Relaxed surfaces of PbSrLuTaO6 (P21)

Miller indices refer to the conventional cell with roughly a = 5.9 Å, b = 5.9 Å, c = 8.2 Å, beta = 89.3°. A slab's termination, or an adsorbate's site, needn't be the most stable one. Unless it was free, the lattice is the bulk crystal's, which may come from another functional.

A (110) slab (12 Lu, 72 O, 12 Pb, 12 Sr and 12 Ta atoms), relaxed in r2SCAN with the first 52 atoms held:
120
Lattice="8.267 0 0 0.1423 16.4448 0 0 0 27.8" pbc="T T F"
Pb 2.932 0.03 11.833
Pb 3.003 8.252 11.833
O 0.829 2.457 12.006
Sr 2.95 4.101 11.987
Sr 7.091 4.107 11.979
Pb 6.972 8.179 11.996
O 0.9 10.679 12.006
Sr 3.021 12.323 11.987
Sr 7.162 12.329 11.979
Pb 7.044 16.401 11.996
O 5.498 6.344 12.05
O 5.569 14.566 12.05
O 5.438 1.836 12.222
O 0.822 5.815 12.239
O 5.509 10.058 12.222
O 0.893 14.037 12.239
O 3.191 2.374 13.971
O 5.525 4.006 13.957
O 2.987 5.733 14.006
O 3.262 10.596 13.971
O 5.596 12.229 13.957
O 3.058 13.955 14.006
Lu 0.975 2.017 14.114
Ta 1.024 6.07 14.146
O 1.361 8.059 14.119
Lu 1.046 10.239 14.114
Ta 1.095 14.292 14.146
O 1.433 16.281 14.119
Ta 5.095 2.1 14.174
Lu 5.098 6.153 14.16
Ta 5.166 10.323 14.174
Lu 5.169 14.376 14.16
O 5.05 0.109 14.494
O 7.13 1.842 14.508
O 7.341 6.348 14.487
O 5.122 8.331 14.494
O 7.201 10.064 14.508
O 7.412 14.571 14.487
O 0.789 4.162 14.559
O 0.861 12.384 14.559
Pb 7.128 8.217 15.967
Pb 7.199 16.439 15.967
O 4.954 2.421 16.14
Sr 2.95 4.071 16.113
Sr 7.075 4.065 16.121
Pb 2.831 8.143 16.129
O 5.025 10.644 16.14
Sr 3.021 12.294 16.113
Sr 7.146 12.288 16.121
Pb 2.902 16.366 16.129
O 1.357 6.308 16.183
O 1.428 14.53 16.183
Pb 6.784 0.485 7.781
O 5.525 2.311 7.884
O 1.471 6.213 7.911
O 5.085 10.953 7.923
O 1.47 14.532 7.914
Pb 2.517 8.204 8.018
Sr 3.154 12.342 8.012
Sr 7.007 12.262 7.95
Pb 2.628 16.324 7.988
O 0.681 1.596 8.116
Sr 7.131 4.171 8.104
O 5.094 5.734 8.132
O 1.344 10.338 8.077
O 5.079 14.057 8.097
Sr 3.155 4.34 8.168
O 1.332 3.991 9.732
O 5.843 16.358 9.828
Lu 5.204 10.253 9.869
O 7.406 10.74 9.894
O 1.579 12.303 9.917
O 7.213 13.896 9.86
Ta 5.27 14.32 9.942
Lu 5.1 2.071 10.015
O 7.277 2.498 10.038
O 7.138 5.706 9.961
Lu 0.951 6.194 9.997
Ta 5.202 6.181 9.968
O 5.499 8.092 10.003
Ta 1.038 10.414 9.987
Lu 1.01 14.381 10.015
O 2.947 1.844 10.099
Ta 0.892 2.098 10.059
O 1.086 8.371 10.125
O 3.333 14.841 10.208
O 3.217 6.361 10.27
O 0.922 0.11 10.412
O 4.83 4.183 10.353
O 3.089 10.068 10.353
O 4.921 12.471 10.39
O 1.306 1.868 16.217
O 5.012 13.885 16.235
O 4.803 5.889 16.319
O 1.389 10.029 16.287
O 0.995 4.041 17.918
O 7.299 2.193 18.045
O 7.026 6.159 17.961
O 7.405 10.265 18.007
O 7.187 14.211 17.958
O 5.299 16.261 18.048
Ta 1.006 2.029 18.056
Ta 1.043 10.266 18.109
O 1.186 12.145 18.102
Ta 5.181 14.281 18.055
Lu 5.075 1.99 18.216
Lu 0.917 6.111 18.221
Ta 5.109 6.067 18.157
Lu 5.212 10.348 18.245
Lu 1.068 14.425 18.245
O 0.953 0.139 18.391
O 2.898 2.155 18.448
O 3.285 14.341 18.357
O 5.085 4.276 18.616
O 3.121 6.32 18.634
O 3.024 10.12 18.631
O 5.253 12.408 18.615
O 5.095 8.068 18.679
O 1.089 8.349 18.745
Pb 3.127 8.207 19.929

A (100) slab (4 Lu, 24 O, 4 Pb, 4 Sr and 4 Ta atoms), relaxed in r2SCAN with the first 16 atoms held:
40
Lattice="5.8399 0 0 0 8.2227 0 0 0 26.8213" pbc="T T F"
O 3.028 8.07 11.683
Lu 2.788 2.025 11.915
Sr 5.585 4.097 11.942
Ta 2.821 6.078 11.928
Pb 5.488 8.168 12.063
O 2.959 4.169 12.374
O 4.496 6.32 13.133
O 4.603 1.811 13.27
O 1.683 6.34 13.551
O 1.576 1.832 13.688
O 0.039 3.983 14.447
Pb 2.568 8.206 14.758
Ta 5.741 2.073 14.893
Sr 2.665 4.055 14.879
Lu 5.708 6.126 14.906
O 0.108 0.081 15.139
O 1.556 2.073 7.948
O 1.85 6.224 8.026
O 5.452 3.989 8.559
Pb 2.583 8.194 8.621
Sr 2.896 4.098 8.868
Ta 0.09 2.182 9.148
Lu 0.044 6.138 9.097
O 0.041 0.162 9.166
O 4.228 2.279 10.224
O 4.086 5.799 10.42
O 1.168 2.591 10.605
O 1.241 5.801 10.807
O 4.161 2.35 16.015
O 4.088 5.56 16.216
O 1.166 2.352 16.402
O 1.308 5.872 16.597
Lu 2.964 2.014 17.724
Ta 3.01 5.969 17.673
O 2.961 7.99 17.656
Sr 5.816 4.053 17.953
Pb 5.503 8.18 18.201
O 2.532 4.162 18.262
O 4.77 1.927 18.795
O 4.476 6.078 18.873
